Relaxed point defects in CuAlSiSe4 (I-4)

Each is one defect in a periodic cell, named by the atoms that it adds and removes. Nearby atoms may have rearranged, and its site needn't be the most stable one. Unless it was free, the lattice is the bulk crystal's, which may come from another functional.

One Se vacancy (Al8Cu8Se31Si8, charge +2), loosely relaxed in r2SCAN:
55
Lattice="-11.2526 0 0 0 -11.2526 0 -5.6263 -5.6263 10.2815" pbc="T T T"
Cu -11.152 -5.578 0.029
Al -2.842 -2.882 0.012
Al -2.832 -8.49 0.053
Al -8.41 -2.811 0.054
Cu -5.557 -0.109 0.057
Se -1.355 -7.088 1.337
Se -4.328 -4.254 1.306
Se -4.263 -9.838 1.403
Se -7.138 -7.084 1.407
Se -9.811 -4.204 1.441
Se -1.444 -1.512 1.428
Se -7.008 -1.441 1.421
Si -5.661 -8.446 2.553
Si -5.634 -2.86 2.577
Si -11.231 -2.839 2.61
Si -12.008 -8.047 3.284
Se -12.639 -10.156 3.673
Se -7.09 -9.811 3.711
Se -4.275 -7.036 3.725
Se -9.845 -12.662 3.77
Se -4.263 -12.708 3.779
Se -12.606 -4.186 3.842
Se -7.007 -4.234 3.792
Se -10.029 -7.14 3.866
Cu -13.818 -8.408 4.887
Cu -8.372 -14.033 5.135
Al -5.656 -11.213 5.065
Cu -2.834 -14.07 5.173
Cu -8.461 -8.467 5.178
Al -5.625 -5.637 5.161
Al -11.195 -5.529 5.245
Al -11.163 -11.339 5.255
Se -4.167 -9.724 6.313
Se -6.988 -12.6 6.521
Se -12.663 -6.978 6.502
Se -7.058 -7.015 6.513
Se -4.225 -4.239 6.54
Se -12.75 -12.612 6.611
Se -9.813 -9.894 6.584
Se -9.736 -4.195 6.554
Si -14.153 -11.079 7.629
Si -8.391 -11.269 7.745
Si -14.085 -5.605 7.704
Si -8.399 -5.622 7.748
Se -12.598 -15.619 8.921
Se -9.785 -12.672 8.926
Se -15.389 -12.563 8.852
Se -12.695 -9.802 8.866
Se -15.387 -7.043 8.924
Se -9.785 -7.041 8.905
Se -7.016 -15.482 8.96
Se -7.019 -9.893 8.954
Al -13.216 -13.403 9.452
Cu -5.94 -6.054 9.998
Cu -11.424 -11.384 10.191

One Se vacancy (Al8Cu8Se31Si8, charge -2), loosely relaxed in r2SCAN:
55
Lattice="-11.2526 0 0 0 -11.2526 0 -5.6263 -5.6263 10.2815" pbc="T T T"
Al -2.788 -2.761 0.009
Al -9.211 -9.125 0.119
Al -2.734 -8.398 0.106
Cu -5.783 -5.767 0.078
Se -1.243 -1.359 1.237
Se -7.213 -7.326 1.266
Se -4.27 -4.166 1.332
Se -7.009 -1.435 1.339
Se -4.245 -9.803 1.381
Se -9.857 -4.17 1.357
Se -1.284 -7.085 1.453
Si -10.813 -8.444 2.45
Si -5.731 -8.444 2.511
Si -11.226 -2.753 2.53
Si -5.638 -2.806 2.563
Se -12.448 -9.746 3.701
Se -12.601 -4.128 3.744
Se -4.268 -12.667 3.765
Se -9.856 -12.627 3.754
Se -7.051 -9.833 3.804
Se -4.319 -7.097 3.752
Se -7.011 -4.194 3.767
Se -9.773 -6.86 3.891
Cu -2.77 -8.489 5.039
Cu -8.462 -14.057 5.143
Cu -2.806 -14.043 5.128
Al -11.278 -11.222 5.122
Al -5.647 -11.245 5.147
Al -5.629 -5.636 5.128
Cu -8.448 -8.394 5.183
Al -11.22 -5.538 5.163
Se -12.658 -6.997 6.42
Se -12.661 -12.632 6.521
Se -7.068 -12.613 6.529
Se -9.821 -9.893 6.528
Se -4.142 -9.921 6.468
Se -4.161 -4.294 6.469
Se -7.057 -6.938 6.562
Se -9.864 -4.149 6.599
Si -14 -5.666 7.689
Si -8.453 -5.549 7.75
Si -14.104 -11.335 7.769
Si -8.45 -11.246 7.762
Se -15.414 -7.079 8.836
Se -12.808 -15.482 8.949
Se -12.695 -9.914 8.924
Se -7.061 -9.837 8.922
Se -9.818 -6.986 8.916
Se -7.042 -15.482 8.987
Se -15.489 -12.686 8.951
Se -9.785 -12.626 9.012
Cu -16.443 -16.547 10.132
Cu -11.278 -16.823 10.232
Cu -5.651 -11.266 10.28
Al -14.055 -8.455 10.255

One Se vacancy (Al8Cu8Se31Si8, charge +1, atomic moments summing to 0.6 μB), relaxed in r2SCAN:
55
Lattice="-11.2526 0 0 0 -11.2526 0 -5.6263 -5.6263 10.2815" pbc="T T T"
Al -2.836 -2.896 0.007
Al -8.414 -2.813 0.046
Al -2.812 -8.469 0.051
Cu -5.543 -0.1 0.059
Se -1.276 -7.139 1.243
Se -4.326 -4.268 1.307
Se -4.262 -9.813 1.398
Se -7.145 -7.084 1.428
Se -9.819 -4.202 1.42
Se -6.997 -1.453 1.41
Se -1.451 -1.536 1.439
Si -5.664 -8.443 2.569
Si -11.229 -2.855 2.624
Si -5.627 -2.866 2.579
Si -12.105 -7.882 3.381
Se -12.608 -10.112 3.655
Se -7.083 -9.829 3.717
Se -4.287 -7.037 3.741
Se -9.84 -12.684 3.777
Se -4.257 -12.713 3.777
Se -9.972 -7.129 3.825
Se -12.601 -4.211 3.849
Se -7.005 -4.228 3.798
Cu -13.857 -8.37 4.938
Al -5.656 -11.231 5.076
Cu -14.077 -14.076 5.172
Cu -8.394 -14.06 5.153
Al -11.195 -11.296 5.186
Cu -8.454 -8.458 5.165
Al -11.181 -5.606 5.222
Al -5.626 -5.635 5.167
Se -4.199 -9.75 6.339
Se -7.007 -12.613 6.519
Se -7.049 -7.019 6.517
Se -4.217 -4.24 6.545
Se -12.736 -12.603 6.591
Se -9.819 -9.894 6.552
Se -12.659 -6.983 6.577
Se -9.761 -4.226 6.556
Si -14.163 -11.101 7.616
Si -8.412 -11.264 7.725
Si -14.058 -5.588 7.723
Si -8.404 -5.634 7.743
Se -9.792 -12.678 8.913
Se -15.372 -12.577 8.861
Se -7.032 -9.882 8.918
Se -12.706 -9.818 8.861
Se -9.784 -7.052 8.911
Se -15.381 -7.011 8.946
Se -12.592 -15.592 8.95
Se -7.03 -15.498 8.95
Al -13.179 -13.36 9.45
Cu -5.962 -6.061 10.011
Cu -11.424 -11.392 10.196
Cu -16.784 -11.195 10.274

One Se vacancy (Al8Cu8Se31Si8, charge -1, atomic moments summing to 0.6 μB), loosely relaxed in r2SCAN:
55
Lattice="-11.2526 0 0 0 -11.2526 0 -5.6263 -5.6263 10.2815" pbc="T T T"
Al -8.499 -2.766 0.044
Al -2.799 -2.832 0.023
Cu -10.34 -10.106 0.594
Se -4.265 -9.816 1.348
Se -7.1 -7.134 1.314
Se -1.344 -1.468 1.32
Se -1.409 -7.13 1.375
Se -9.882 -4.219 1.367
Se -4.252 -4.221 1.358
Se -6.982 -1.451 1.375
Si -11.242 -8.762 2.317
Si -5.678 -8.45 2.518
Si -11.292 -2.844 2.548
Si -5.609 -2.833 2.575
Se -9.938 -7.254 3.649
Se -9.92 -12.666 3.73
Se -7.03 -9.849 3.738
Se -4.301 -7.07 3.736
Se -4.248 -12.692 3.785
Se -12.709 -9.875 3.791
Se -12.602 -4.24 3.808
Se -6.993 -4.21 3.776
Al -5.656 -11.262 5.134
Al -11.306 -11.249 5.115
Cu -8.437 -8.429 5.113
Cu -2.861 -8.445 5.108
Al -11.229 -5.793 5.069
Al -5.622 -5.649 5.149
Cu -14.05 -2.829 5.147
Cu -8.482 -2.811 5.098
Se -9.789 -4.37 6.426
Se -12.704 -12.598 6.528
Se -7.087 -12.646 6.493
Se -9.839 -9.889 6.48
Se -4.262 -9.846 6.513
Se -12.722 -7.058 6.517
Se -7.007 -7.043 6.534
Se -4.185 -4.272 6.504
Si -8.476 -11.265 7.694
Si -14.115 -11.224 7.707
Si -14.005 -5.589 7.739
Si -8.382 -5.642 7.734
Se -12.556 -15.432 8.787
Se -15.432 -12.636 8.897
Se -9.866 -12.641 8.887
Se -7.094 -9.9 8.91
Se -12.766 -9.81 8.919
Se -9.784 -7.032 8.909
Se -7.057 -15.508 8.992
Se -15.407 -6.642 9.245
Al -14.143 -14.251 10.231
Cu -11.264 -5.628 10.231
Al -8.467 -14.048 10.256
Cu -11.333 -11.259 10.274
Cu -5.669 -11.32 10.269

One Cu vacancy (Al8Cu7Se32Si8, charge -1), relaxed in r2SCAN:
55
Lattice="-11.2526 0 0 0 -11.2526 0 -5.6263 -5.6263 10.2815" pbc="T T T"
Al -8.45 -8.459 0.019
Al -2.799 -2.802 0.019
Se -9.943 -9.794 1.283
Se -1.312 -1.456 1.28
Se -4.24 -9.797 1.372
Se -7.011 -7.066 1.365
Se -1.4 -7.05 1.362
Se -9.842 -4.205 1.369
Se -4.24 -4.189 1.369
Se -7.003 -1.459 1.365
Si -11.225 -8.428 2.531
Si -11.281 -2.826 2.523
Si -5.63 -8.438 2.573
Si -5.623 -2.819 2.576
Se -9.894 -12.697 3.747
Se -4.241 -12.679 3.771
Se -12.613 -9.806 3.752
Se -7.009 -9.83 3.77
Se -4.265 -7.052 3.788
Se -9.874 -7.038 3.768
Se -12.626 -4.211 3.77
Se -6.993 -4.199 3.792
Al -11.25 -11.253 5.099
Al -5.625 -11.257 5.136
Cu -14.053 -8.438 5.133
Cu -8.436 -8.427 5.132
Al -11.251 -5.628 5.141
Cu -14.063 -2.827 5.139
Cu -8.456 -2.812 5.134
Al -5.627 -5.626 5.172
Se -12.679 -12.608 6.488
Se -7.052 -12.634 6.508
Se -9.816 -9.898 6.483
Se -4.196 -9.876 6.501
Se -12.672 -6.996 6.514
Se -7.071 -6.98 6.527
Se -9.829 -4.259 6.511
Se -4.174 -4.274 6.523
Si -8.441 -11.261 7.711
Si -14.063 -11.248 7.71
Si -14.057 -5.654 7.763
Si -8.444 -5.601 7.764
Se -12.668 -15.468 8.91
Se -15.427 -12.637 8.906
Se -9.817 -12.643 8.911
Se -12.688 -9.861 8.909
Se -7.075 -9.869 8.904
Se -9.834 -7.036 8.911
Se -7.064 -15.569 8.998
Se -15.438 -6.935 8.998
Al -8.417 -14.083 10.253
Cu -11.254 -11.252 10.277
Cu -5.623 -11.252 10.27
Al -14.086 -8.426 10.253
Cu -11.25 -5.627 10.279

One Al vacancy (Al7Cu8Se32Si8, charge -3), relaxed in r2SCAN:
55
Lattice="-11.2526 0 0 0 -11.2526 0 -5.6263 -5.6263 10.2815" pbc="T T T"
Cu -11.266 -11.258 0.031
Al -8.497 -8.441 0.002
Al -2.761 -2.818 0
Se -7.006 -7.078 1.34
Se -4.252 -4.171 1.346
Se -9.901 -9.781 1.39
Se -4.23 -9.791 1.354
Se -1.387 -7.043 1.356
Se -9.862 -4.213 1.354
Se -7.016 -1.457 1.352
Se -1.365 -1.478 1.393
Si -5.635 -8.447 2.568
Si -5.62 -2.803 2.574
Si -11.364 -8.476 2.664
Si -11.147 -2.785 2.653
Se -4.242 -12.688 3.776
Se -9.973 -12.648 3.841
Se -7.007 -9.81 3.777
Se -4.262 -7.063 3.779
Se -9.887 -7.036 3.763
Se -12.618 -4.214 3.769
Se -6.993 -4.191 3.778
Se -12.513 -9.872 3.876
Cu -8.478 -14.006 5.068
Al -5.629 -11.256 5.144
Cu -2.784 -8.516 5.068
Al -11.255 -5.633 5.128
Al -5.625 -5.627 5.135
Cu -14.004 -14.03 5.199
Cu -8.495 -8.456 5.199
Se -12.66 -12.52 6.427
Se -9.856 -9.963 6.412
Se -7.045 -12.613 6.509
Se -4.219 -9.895 6.511
Se -12.696 -7.012 6.498
Se -7.058 -6.982 6.505
Se -4.187 -4.266 6.494
Se -9.815 -4.248 6.494
Si -14.047 -11.363 7.633
Si -8.474 -11.135 7.618
Si -14.057 -5.636 7.708
Si -8.449 -5.612 7.71
Se -12.709 -15.478 8.918
Se -7.077 -15.49 8.931
Se -15.479 -12.65 8.928
Se -9.785 -12.605 8.88
Se -12.73 -9.891 8.889
Se -7.04 -9.864 8.926
Se -15.43 -7.002 8.936
Se -9.796 -7.012 8.925
Cu -11.254 -11.251 10.237
Cu -11.256 -16.873 10.274
Al -8.44 -14.005 10.271
Cu -5.628 -11.255 10.28
Al -14.071 -8.492 10.277

One Al vacancy (Al7Cu8Se32Si8, charge -2, atomic moments summing to 0.7 μB), relaxed in r2SCAN:
55
Lattice="-11.2526 0 0 0 -11.2526 0 -5.6263 -5.6263 10.2815" pbc="T T T"
Cu -11.261 -11.257 0.034
Al -8.485 -8.436 0.003
Cu -0.007 -5.617 0.008
Al -2.773 -2.819 0.005
Se -7 -7.076 1.341
Se -9.89 -9.784 1.388
Se -4.23 -9.794 1.355
Se -1.383 -7.061 1.354
Se -9.867 -4.191 1.361
Se -4.252 -4.18 1.353
Se -7.029 -1.451 1.356
Se -1.372 -1.466 1.396
Si -5.629 -8.442 2.569
Si -5.628 -2.807 2.566
Si -11.337 -8.471 2.656
Si -11.183 -2.786 2.653
Se -9.944 -12.65 3.846
Se -4.255 -12.686 3.767
Se -7.011 -9.809 3.768
Se -9.878 -7.036 3.766
Se -4.253 -7.047 3.769
Se -12.626 -4.203 3.786
Se -6.998 -4.199 3.775
Se -12.502 -9.865 3.884
Cu -2.773 -8.5 5.043
Al -5.63 -11.25 5.136
Al -11.251 -5.635 5.131
Al -5.628 -5.632 5.138
Cu -8.482 -2.771 5.063
Cu -14.037 -14.028 5.21
Cu -8.488 -8.473 5.204
Se -9.857 -9.974 6.397
Se -12.666 -12.579 6.457
Se -7.047 -12.613 6.499
Se -4.206 -9.886 6.493
Se -12.704 -6.998 6.497
Se -7.057 -6.992 6.511
Se -9.813 -4.26 6.505
Se -4.202 -4.263 6.506
Si -14.039 -11.326 7.632
Si -8.469 -11.159 7.627
Si -14.065 -5.63 7.719
Si -8.446 -5.625 7.722
Se -12.703 -15.476 8.919
Se -7.069 -15.496 8.928
Se -15.456 -12.62 8.93
Se -9.791 -12.61 8.879
Se -12.71 -9.875 8.878
Se -7.048 -9.859 8.918
Se -15.444 -7.006 8.929
Se -9.811 -7.026 8.922
Cu -11.254 -11.248 10.234
Al -8.44 -14.019 10.263
Al -14.069 -8.481 10.263
Cu -11.258 -5.623 10.277

One Si vacancy (Al8Cu8Se32Si7, charge -4), relaxed in r2SCAN:
55
Lattice="-11.2526 0 0 0 -11.2526 0 -5.6263 -5.6263 10.2815" pbc="T T T"
Cu -11.096 -11.208 0.004
Cu -0.166 -5.666 0.002
Al -8.495 -8.635 0.07
Al -2.749 -8.239 0.075
Se -4.254 -9.757 1.31
Se -6.995 -7.122 1.309
Se -9.909 -4.173 1.311
Se -1.339 -1.457 1.304
Se -9.781 -9.88 1.419
Se -1.454 -7.004 1.426
Se -4.221 -4.2 1.395
Se -7.033 -1.424 1.387
Si -5.627 -8.44 2.562
Si -11.253 -2.813 2.584
Si -5.631 -2.812 2.575
Se -12.714 -9.914 3.717
Se -9.808 -6.951 3.72
Se -9.93 -12.684 3.823
Se -4.241 -12.655 3.75
Se -6.999 -9.781 3.827
Se -4.264 -7.093 3.832
Se -12.577 -4.182 3.833
Se -7.023 -4.211 3.759
Cu -14.049 -14.027 5.146
Al -11.456 -11.193 5.061
Al -5.613 -11.227 5.137
Cu -14.032 -8.594 5.127
Cu -8.494 -8.283 5.124
Al -11.058 -5.679 5.074
Al -5.649 -5.649 5.14
Cu -8.468 -2.835 5.153
Se -9.839 -9.894 6.395
Se -12.666 -6.991 6.403
Se -7.061 -12.607 6.484
Se -4.188 -4.27 6.475
Se -12.68 -12.646 6.6
Se -4.226 -9.919 6.587
Se -7.038 -6.964 6.584
Se -9.826 -4.223 6.604
Si -14.007 -5.659 7.648
Si -8.503 -11.224 7.654
Si -14.096 -11.31 7.782
Si -8.41 -5.566 7.779
Se -12.667 -15.489 8.819
Se -9.846 -12.64 8.832
Se -7.098 -9.839 8.832
Se -15.409 -7.035 8.835
Se -12.701 -9.864 8.941
Se -9.803 -7.005 8.945
Se -7.073 -15.476 9.022
Se -15.432 -12.649 9.027
Cu -11.288 -16.856 10.263
Cu -11.223 -11.268 10.269
Al -8.416 -8.464 10.279
Al -14.091 -8.42 10.279

One Si vacancy (Al8Cu8Se32Si7, charge -3, atomic moments summing to 0.7 μB), relaxed in r2SCAN:
55
Lattice="-11.2526 0 0 0 -11.2526 0 -5.6263 -5.6263 10.2815" pbc="T T T"
Al -8.459 -2.82 0.001
Al -2.798 -2.813 0.002
Al -8.502 -8.593 0.054
Al -2.751 -8.282 0.056
Se -4.243 -9.768 1.337
Se -7.011 -7.107 1.334
Se -9.906 -4.19 1.337
Se -1.347 -1.441 1.328
Se -9.87 -9.805 1.384
Se -1.375 -7.088 1.392
Se -4.229 -4.194 1.382
Se -7.027 -1.433 1.373
Si -5.628 -8.437 2.565
Si -11.253 -2.811 2.584
Si -5.631 -2.811 2.565
Se -12.548 -9.737 3.749
Se -9.915 -12.67 3.803
Se -4.256 -12.663 3.763
Se -7.016 -9.786 3.805
Se -9.987 -7.14 3.76
Se -4.246 -7.085 3.812
Se -12.589 -4.196 3.811
Se -7.006 -4.202 3.772
Cu -14.055 -14.051 5.134
Al -11.392 -11.182 5.083
Al -5.641 -11.232 5.135
Cu -14.016 -8.59 5.143
Cu -8.497 -8.28 5.132
Al -11.117 -5.683 5.096
Al -5.621 -5.642 5.138
Cu -8.462 -2.817 5.145
Se -9.81 -9.894 6.439
Se -12.679 -12.634 6.548
Se -7.057 -12.616 6.506
Se -12.692 -6.975 6.452
Se -4.193 -4.259 6.499
Se -4.223 -9.908 6.55
Se -7.036 -6.972 6.553
Se -9.825 -4.236 6.56
Si -14.083 -11.294 7.749
Si -8.483 -11.236 7.69
Si -14.029 -5.639 7.695
Si -8.42 -5.583 7.752
Se -12.665 -15.476 8.852
Se -9.844 -12.646 8.853
Se -12.692 -9.864 8.921
Se -7.091 -9.834 8.861
Se -15.422 -7.05 8.856
Se -9.812 -7.009 8.924
Se -7.078 -15.496 8.986
Se -15.425 -12.629 8.987
Cu -11.268 -16.855 10.27
Cu -16.721 -16.841 10.27
Cu -11.239 -11.273 10.272
Cu -5.786 -11.3 10.275

One interstitial Se atom (Al8Cu8Se33Si8, charge -2), relaxed in r2SCAN:
57
Lattice="-11.2526 0 0 0 -11.2526 0 -5.6263 -5.6263 10.2815" pbc="T T T"
Cu -5.557 -11.251 0.012
Cu -5.621 -5.579 0.03
Al -8.442 -8.418 0.077
Se -0.617 -3.714 0.14
Al -2.674 -2.551 0.103
Cu -0.162 -11.264 0.158
Al -8.436 -2.977 0.167
Cu -10.678 -5.765 0.371
Se -4.177 -4.074 1.305
Se -9.884 -9.795 1.426
Se -4.226 -9.745 1.374
Se -6.991 -7.041 1.433
Se -1.299 -7.044 1.351
Se -6.96 -1.439 1.361
Se -1.665 -1.083 1.712
Se -9.335 -4.414 1.819
Si -11.398 -2.924 2.274
Si -11.286 -8.434 2.631
Si -5.603 -8.416 2.625
Si -5.539 -2.755 2.573
Se -10.015 -12.783 3.578
Se -6.988 -9.809 3.807
Se -12.755 -9.748 3.77
Se -4.198 -7.031 3.805
Se -12.697 -4.24 3.768
Se -6.821 -4.18 3.801
Se -4.271 -12.629 3.887
Se -9.938 -7.109 3.915
Al -11.452 -11.426 4.898
Cu -8.582 -2.911 4.913
Cu -8.484 -8.576 5.24
Cu -14.067 -8.394 5.248
Al -11.342 -5.602 5.159
Al -5.512 -5.563 5.18
Cu -2.86 -2.883 5.161
Al -5.723 -11.267 5.263
Se -7.193 -12.812 6.341
Se -10.11 -10.09 6.269
Se -7.096 -6.841 6.405
Se -12.703 -12.718 6.498
Se -4.161 -9.924 6.547
Se -9.888 -4.202 6.474
Se -12.685 -6.988 6.626
Se -4.171 -4.269 6.649
Si -8.583 -11.35 7.421
Si -14.012 -11.288 7.716
Si -8.458 -5.532 7.681
Se -7.33 -9.652 7.869
Si -14.066 -5.653 7.886
Se -7.059 -15.452 8.923
Se -15.416 -12.678 8.901
Se -9.809 -12.598 8.945
Se -12.671 -9.864 8.903
Se -9.771 -6.968 8.878
Se -12.673 -15.467 9.008
Se -15.448 -7.03 9.115
Al -8.409 -14.004 10.279

One interstitial Se atom (Al8Cu8Se33Si8, charge -1, atomic moments summing to 0.6 μB), relaxed in r2SCAN:
57
Lattice="-11.2526 0 0 0 -11.2526 0 -5.6263 -5.6263 10.2815" pbc="T T T"
Cu -5.576 -11.209 0.029
Al -2.767 -8.398 0.036
Cu -5.638 -5.579 0.034
Cu -0.097 -11.254 0.124
Al -8.434 -8.437 0.068
Al -8.426 -2.917 0.106
Al -2.698 -2.582 0.099
Cu -10.735 -5.847 0.359
Se -4.194 -4.084 1.309
Se -9.864 -9.806 1.437
Se -4.229 -9.747 1.408
Se -1.3 -7.066 1.408
Se -6.999 -7.047 1.423
Se -6.971 -1.423 1.353
Se -9.436 -4.358 1.741
Se -1.562 -1.143 1.662
Si -11.363 -2.94 2.29
Si -5.613 -8.406 2.642
Si -5.566 -2.76 2.559
Si -11.259 -8.456 2.66
Se -9.991 -12.796 3.616
Se -12.673 -4.26 3.74
Se -4.242 -12.652 3.838
Se -12.744 -9.766 3.785
Se -6.995 -9.804 3.829
Se -4.205 -7.023 3.809
Se -6.873 -4.166 3.786
Se -9.89 -7.123 3.927
Al -11.435 -11.434 4.902
Cu -8.538 -2.87 4.99
Cu -2.82 -2.89 5.134
Al -5.67 -11.282 5.194
Cu -14.093 -8.41 5.247
Al -11.307 -5.61 5.16
Al -5.525 -5.541 5.155
Cu -8.473 -8.587 5.346
Se -10.105 -10.097 6.315
Se -7.136 -12.756 6.402
Se -7.093 -6.804 6.423
Se -12.704 -12.703 6.498
Se -9.885 -4.188 6.494
Se -4.2 -9.931 6.558
Se -12.685 -6.988 6.599
Se -4.165 -4.251 6.611
Si -8.606 -11.378 7.474
Si -14.033 -11.294 7.721
Si -8.463 -5.509 7.715
Si -14.061 -5.64 7.846
Se -7.491 -9.512 7.914
Se -7.04 -15.437 8.938
Se -15.42 -12.711 8.895
Se -12.679 -9.869 8.9
Se -9.786 -6.928 8.919
Se -12.67 -15.465 8.983
Se -9.806 -12.613 8.985
Se -15.453 -7.024 9.056
Se -6.287 -9.443 10.219

One interstitial Cu atom (Al8Cu9Se32Si8, charge +1), relaxed in r2SCAN:
57
Lattice="-11.2526 0 0 0 -11.2526 0 -5.6263 -5.6263 10.2815" pbc="T T T"
Se -4.205 -9.782 1.341
Se -1.34 -7.057 1.259
Se -4.258 -4.161 1.254
Se -6.98 -1.435 1.346
Se -1.389 -1.431 1.342
Se -9.861 -9.789 1.351
Se -6.996 -7.037 1.357
Se -9.856 -4.189 1.353
Si -5.613 -8.428 2.526
Cu -2.79 -5.604 2.539
Si -11.236 -2.792 2.519
Si -11.234 -8.431 2.575
Si -5.613 -2.79 2.577
Se -9.877 -12.679 3.745
Se -4.214 -12.658 3.738
Se -12.635 -9.809 3.739
Se -9.872 -7.015 3.74
Se -6.976 -4.198 3.748
Se -6.975 -9.79 3.751
Se -4.237 -7.063 3.834
Se -12.607 -4.155 3.835
Al -11.246 -11.237 5.107
Al -5.6 -11.234 5.108
Cu -8.432 -8.412 5.1
Cu -8.424 -2.806 5.103
Cu -2.838 -14.012 5.165
Cu -14.008 -8.456 5.165
Al -11.226 -5.646 5.169
Al -5.618 -5.576 5.169
Se -12.652 -12.605 6.497
Se -7.036 -12.609 6.46
Se -9.81 -9.861 6.458
Se -4.185 -9.87 6.494
Se -12.665 -6.99 6.53
Se -7.039 -6.988 6.487
Se -9.808 -4.233 6.486
Se -4.179 -4.227 6.525
Si -14.048 -11.239 7.692
Si -8.425 -11.236 7.655
Si -14.051 -5.609 7.729
Si -8.424 -5.612 7.683
Se -7.038 -9.846 8.844
Se -12.664 -15.469 8.907
Se -7.043 -15.481 8.877
Se -15.42 -12.632 8.883
Se -9.813 -12.62 8.851
Se -12.686 -9.839 8.886
Se -15.434 -6.999 8.911
Se -9.803 -6.99 8.886
Al -8.452 -14.061 10.197
Cu -11.277 -11.28 10.206
Cu -16.831 -11.199 10.198
Al -8.391 -8.413 10.2
Cu -11.23 -16.859 10.264
Cu -5.621 -16.864 10.263
Al -14.047 -14.048 10.264
Al -14.055 -8.428 10.267

One interstitial Al atom (Al9Cu8Se32Si8, charge +3), loosely relaxed in r2SCAN:
57
Lattice="-11.2526 0 0 0 -11.2526 0 -5.6263 -5.6263 10.2815" pbc="T T T"
Cu -0.023 -0.007 0.012
Se -1.367 -7.078 1.257
Se -4.26 -4.177 1.26
Se -9.9 -9.789 1.362
Se -4.204 -9.822 1.371
Se -7.021 -7.042 1.38
Se -9.864 -4.214 1.377
Se -6.977 -1.468 1.351
Se -1.429 -1.433 1.376
Si -5.655 -8.476 2.483
Si -11.225 -2.777 2.484
Al -2.813 -5.628 2.565
Si -11.214 -8.475 2.662
Si -5.668 -2.778 2.66
Se -9.905 -12.715 3.776
Se -4.225 -12.665 3.754
Se -12.657 -9.838 3.759
Se -6.973 -9.789 3.777
Se -9.868 -7.012 3.761
Se -7.013 -4.236 3.762
Se -4.251 -7.071 3.883
Se -12.625 -4.188 3.88
Al -11.267 -11.262 5.146
Al -5.612 -11.247 5.146
Cu -8.447 -8.426 5.119
Cu -8.435 -2.828 5.127
Cu -2.886 -14.022 5.187
Cu -13.987 -8.487 5.2
Al -11.206 -5.722 5.262
Al -5.672 -5.537 5.258
Se -12.682 -12.634 6.518
Se -7.049 -12.637 6.48
Se -9.829 -9.866 6.472
Se -4.194 -9.875 6.516
Se -7.057 -7.013 6.519
Se -9.823 -4.241 6.518
Se -12.686 -7.025 6.583
Se -4.189 -4.228 6.572
Si -8.442 -11.251 7.648
Si -14.067 -11.255 7.718
Si -8.438 -5.626 7.712
Si -14.069 -5.625 7.779
Se -9.844 -12.629 8.844
Se -7.037 -9.871 8.84
Se -12.677 -15.481 8.938
Se -7.048 -15.49 8.897
Se -15.456 -12.645 8.9
Se -12.682 -9.867 8.905
Se -15.461 -7.015 8.945
Se -9.829 -7.01 8.898
Al -8.531 -14.112 10.154
Cu -11.293 -11.323 10.227
Cu -5.592 -11.188 10.219
Al -8.35 -8.395 10.154
Cu -11.241 -16.872 10.28
Al -14.073 -14.053 10.27
Al -14.066 -8.457 10.269

One interstitial Al atom (Al9Cu8Se32Si8, charge +2, atomic moments summing to 0.5 μB), loosely relaxed in r2SCAN:
57
Lattice="-11.2526 0 0 0 -11.2526 0 -5.6263 -5.6263 10.2815" pbc="T T T"
Se -9.941 -9.751 1.312
Se -1.4 -7.05 1.273
Se -4.226 -4.208 1.281
Se -6.938 -1.505 1.3
Se -4.236 -9.852 1.385
Se -7.053 -7.083 1.389
Se -9.827 -4.173 1.384
Se -1.395 -1.404 1.395
Si -5.771 -8.59 2.536
Si -11.108 -2.668 2.536
Si -11.238 -8.442 2.639
Si -5.645 -2.81 2.634
Al -2.807 -5.629 2.742
Se -7.14 -9.973 3.745
Se -4.243 -12.681 3.763
Se -9.741 -12.538 3.751
Se -12.643 -9.818 3.77
Se -4.331 -7.142 3.832
Se -9.879 -7.022 3.777
Se -7.002 -4.225 3.775
Se -12.547 -4.105 3.836
Cu -8.435 -14.045 5.128
Al -5.662 -11.276 5.144
Al -11.219 -11.233 5.141
Cu -8.443 -8.467 5.116
Cu -2.877 -14.049 5.173
Cu -14.009 -8.451 5.177
Al -11.248 -5.687 5.221
Al -5.632 -5.568 5.215
Se -12.667 -12.628 6.477
Se -7.048 -12.649 6.547
Se -9.833 -9.852 6.537
Se -4.204 -9.883 6.478
Se -7.054 -7.011 6.488
Se -9.819 -4.25 6.495
Se -12.686 -7.017 6.578
Se -4.2 -4.23 6.572
Si -14.064 -11.256 7.678
Si -8.441 -11.248 7.698
Si -8.437 -5.633 7.698
Si -14.071 -5.623 7.767
Se -12.686 -15.477 8.93
Se -7.071 -15.483 8.894
Se -15.456 -12.623 8.882
Se -9.853 -12.637 8.869
Se -12.674 -9.886 8.882
Se -7.026 -9.861 8.872
Se -15.455 -7.016 8.938
Se -9.809 -7.025 8.899
Al -8.554 -14.125 10.198
Al -14.084 -14.037 10.248
Cu -16.821 -11.167 10.249
Al -14.051 -8.472 10.24
Al -8.328 -8.384 10.204
Cu -11.314 -11.347 10.251
Cu -11.229 -5.616 10.253
Cu -5.664 -5.634 10.265
